Relaxed structures: I-42d AgInTe2(110) on Im-3 CoSb3(110)

1 cell of AgInTe2(110) on 1 of CoSb3(110), with [1-1-1] along [1-1-1]; the film is strained by +0.5% and −1.8% in the plane and +0.5% along its normal. The learned potential PET-MAD placed the film on the substrate, for up to three pairs of terminations. DFT then relaxed up to 6 Å on each side of the interface, with the rest of the substrate held and the rest of the film rigid, and the same atoms of each slab alone.

The interface (10 Ag, 16 Co, 10 In, 48 Sb and 20 Te atoms), relaxed in r2SCAN+rVV10:
104
Lattice="7.811 0 0 -2.6037 7.3643 0 0 0 61.44" pbc="T T F"
Co 3.855 0.066 6.862
Sb 2.55 1.949 7.584
Sb 4.385 4.216 7.64
Sb 0.074 5.483 7.645
Sb 5.278 0.052 8.766
Sb 6.793 2.501 8.758
Sb -1.632 6.685 9.661
Co 1.281 1.845 9.751
Sb 1.728 4.322 9.805
Co 3.938 5.501 9.768
Sb 3.483 1.268 10.824
Sb 5.135 3.628 10.881
Sb 0.049 5.488 11.844
Sb 0.03 1.807 11.933
Sb 3.524 6.73 11.953
Co 3.905 0 12.967
Co -1.302 3.682 12.967
Sb 1.694 0.64 13.981
Sb 5.169 5.554 13.981
Sb 5.169 1.868 14.081
Sb 0.039 3.74 15.095
Sb 1.694 6.081 15.095
Sb 3.513 3.039 16.109
Sb 6.902 0.643 16.203
Co 1.302 1.841 16.156
Co 3.905 5.523 16.156
Sb -1.694 4.965 17.217
Sb -0.039 7.306 17.217
Sb 5.246 1.814 18.231
Sb 0.91 3.042 18.331
Sb 2.642 5.493 18.331
Co 3.905 0 19.345
Co -1.302 3.682 19.345
Sb 2.565 1.872 20.359
Sb 4.298 4.322 20.359
Sb -0.039 5.551 20.459
Sb 5.246 0.058 21.473
Sb 6.902 2.399 21.473
Co 1.302 1.841 22.534
Co 3.905 5.523 22.534
Sb -1.694 6.721 22.486
Sb 1.694 4.325 22.581
Sb 3.513 1.283 23.595
Sb 5.169 3.624 23.595
Sb 0.039 5.496 24.609
Sb 0.039 1.811 24.709
Sb 3.513 6.724 24.709
Co 3.905 0 25.723
Co -1.302 3.682 25.723
Sb 5.154 5.56 26.74
Sb 1.683 0.628 26.759
Sb 5.165 1.873 26.841
Sb 0.061 3.738 27.833
Sb 1.691 6.087 27.858
Co 1.3 1.845 28.937
Sb 3.492 3.072 28.857
Sb 6.886 0.66 28.983
Co 3.887 5.534 28.951
Sb 2.659 0.002 29.945
Sb -1.636 5 29.866
Sb 5.253 1.951 30.927
Sb 0.918 2.931 31.184
Sb 2.697 5.35 31.255
Co -1.256 3.808 31.944
In 0.203 5.599 33.039
Te 4.806 5.046 33.188
Te 2.322 1.209 33.338
Ag 4.856 2.308 33.684
Te 6.333 1.198 35.7
In 1.147 2.229 35.701
Te 1.133 5.011 35.705
Ag 3.767 5.745 35.7
Te 2.417 1.225 38.01
In 5.051 2.16 37.995
Te 5.049 4.957 37.982
Ag -0.139 5.824 37.995
Te 6.354 1.272 40.318
Ag 1.164 2.144 40.301
Te 1.113 4.909 40.288
In 3.749 5.84 40.305
Te 2.446 1.275 42.597
Ag 5.069 2.142 42.61
Te 5.02 4.907 42.626
In -0.156 5.842 42.61
Te 6.32 1.227 44.903
In 1.145 2.158 44.92
Te 1.146 4.955 44.933
Ag 3.767 5.826 44.916
Te 2.417 1.225 47.241
In 5.051 2.16 47.225
Te 5.049 4.957 47.212
Ag -0.139 5.824 47.225
Te 6.354 1.272 49.548
Ag 1.164 2.144 49.531
Te 1.113 4.909 49.518
In 3.749 5.84 49.535
Te 2.612 1.376 51.785
Te 5.083 4.812 51.774
In -0.176 5.958 51.793
Ag 5.473 1.964 52.105
In 0.613 2.404 53.415
Ag 3.454 6.314 53.355
Te 1.047 5.054 54.131
Te 6.286 1.317 54.648

The strained slab of I-42d AgInTe2(110) alone (10 Ag, 10 In and 20 Te atoms), relaxed in r2SCAN+rVV10:
40
Lattice="7.811 0 0 -2.6037 7.3643 0 0 0 35.84" pbc="T T F"
Te 4.866 4.963 7.048
Te 2.215 1.342 7.558
In -0.791 6.042 8.237
Ag 4.595 2.595 8.316
Ag 3.995 5.599 9.566
Te 6.228 1.116 9.906
In 0.986 2.233 9.888
Te 1.166 5.026 9.91
Te 4.908 4.935 12.139
Te 2.275 1.203 12.167
In 4.91 2.139 12.152
Ag -0.28 5.803 12.152
Te 0.971 4.887 14.445
Te 6.212 1.251 14.475
Ag 1.022 2.123 14.458
In 3.607 5.819 14.462
Te 2.304 1.253 16.754
Ag 4.927 2.12 16.767
Te 4.879 4.885 16.783
In -0.297 5.821 16.767
Te 6.179 1.205 19.06
In 1.003 2.136 19.077
Te 1.005 4.933 19.09
Ag 3.626 5.805 19.073
Te 2.275 1.203 21.398
In 4.91 2.139 21.383
Te 4.908 4.935 21.369
Ag -0.28 5.803 21.382
Te 6.212 1.251 23.705
Ag 1.022 2.123 23.688
Te 0.971 4.887 23.675
In 3.607 5.819 23.692
Te 2.471 1.354 25.942
Te 4.942 4.79 25.931
In -0.318 5.936 25.95
Ag 5.332 1.942 26.262
Ag 3.312 6.292 27.512
In 0.471 2.382 27.572
Te 0.906 5.032 28.288
Te 6.145 1.295 28.805

The interface (10 Ag, 16 Co, 10 In, 48 Sb and 20 Te atoms), relaxed in r2SCAN+rVV10:
104
Lattice="7.811 0 0 -2.6037 7.3643 0 0 0 60.48" pbc="T T F"
Co 3.841 5.29 6.663
Sb 1.929 3.842 6.803
Sb 3.52 1.29 7.501
Sb 5.198 3.575 7.595
Sb 0 1.815 8.533
Sb 3.469 6.766 8.533
Sb 0.364 5.242 8.723
Co 1.286 7.354 9.643
Co -1.289 3.678 9.69
Sb 1.655 0.65 10.599
Sb 5.154 5.577 10.618
Sb 5.184 1.85 10.735
Sb 0.037 3.739 11.798
Sb 1.691 6.09 11.788
Co 1.302 1.841 12.82
Sb 3.513 3.039 12.773
Co 3.905 5.523 12.82
Sb 6.902 0.643 12.867
Sb -1.694 4.965 13.881
Sb -0.039 7.306 13.881
Sb 5.246 1.814 14.895
Sb 0.91 3.042 14.995
Sb 2.642 5.493 14.995
Co 3.905 0 16.009
Co -1.302 3.682 16.009
Sb 2.565 1.872 17.023
Sb 4.298 4.322 17.023
Sb -0.039 5.551 17.123
Sb 5.246 0.058 18.137
Sb 6.902 2.399 18.137
Co 1.302 1.841 19.198
Sb 1.694 4.325 19.245
Co 3.905 5.523 19.198
Sb -1.694 6.721 19.151
Sb 3.513 1.283 20.259
Sb 5.169 3.624 20.259
Sb 0.039 5.496 21.273
Sb 0.039 1.811 21.373
Sb 3.513 6.724 21.373
Co 3.905 0 22.387
Co -1.302 3.682 22.387
Sb 1.694 0.64 23.4
Sb 5.169 5.554 23.4
Sb 5.169 1.868 23.501
Sb 0.039 3.74 24.514
Sb 1.694 6.081 24.514
Sb 3.513 3.039 25.528
Sb 6.902 0.643 25.623
Co 1.302 1.841 25.575
Co 3.905 5.523 25.575
Sb -1.692 4.971 26.625
Sb -0.021 7.312 26.616
Sb 5.229 1.833 27.64
Sb 0.917 2.994 27.798
Sb 2.659 5.434 27.764
Co 1.34 7.344 28.744
Co 6.485 3.696 28.764
Sb -0.23 5.695 29.741
Sb 4.26 4.272 29.816
Sb 2.644 1.861 29.87
Sb 5.347 0.004 30.828
Sb 6.855 2.446 30.897
Sb -2.143 6.983 31.518
Co 1.255 2.026 31.907
Te 1.459 4.513 31.913
In 3.164 0.542 33.08
Te 5.136 3.157 33.182
Ag -1.15 5.454 33.59
Te 1.468 2.497 34.666
Ag 1.296 5.528 34.776
Te 3.953 6.293 34.894
In 6.66 1.713 35.031
Ag 2.497 1.606 37.202
Te 5.12 2.482 37.217
In 5.123 5.278 37.202
Te -0.05 6.208 37.189
Ag 6.404 1.607 39.508
Te 1.217 2.481 39.495
In 1.216 5.277 39.512
Te 3.853 6.21 39.525
In 2.52 1.596 41.817
Te 5.157 2.526 41.804
Ag 5.101 5.288 41.817
Te -0.088 6.164 41.833
In 6.424 1.594 44.127
Te 1.249 2.528 44.14
Ag 1.197 5.29 44.123
Te 3.821 6.163 44.11
Ag 2.497 1.606 46.432
Te 5.12 2.482 46.448
In 5.123 5.278 46.433
Te -0.05 6.208 46.419
Ag 6.404 1.607 48.738
Te 1.217 2.481 48.725
In 1.216 5.277 48.742
Te 3.853 6.21 48.755
In 2.635 1.615 51
Te 5.197 2.717 50.992
Te -0.198 6.192 50.981
Ag 4.798 5.61 51.312
In 6.833 1.174 52.622
Ag 1.761 5.157 52.562
Te 1.375 2.467 53.339
Te 3.917 6.161 53.855
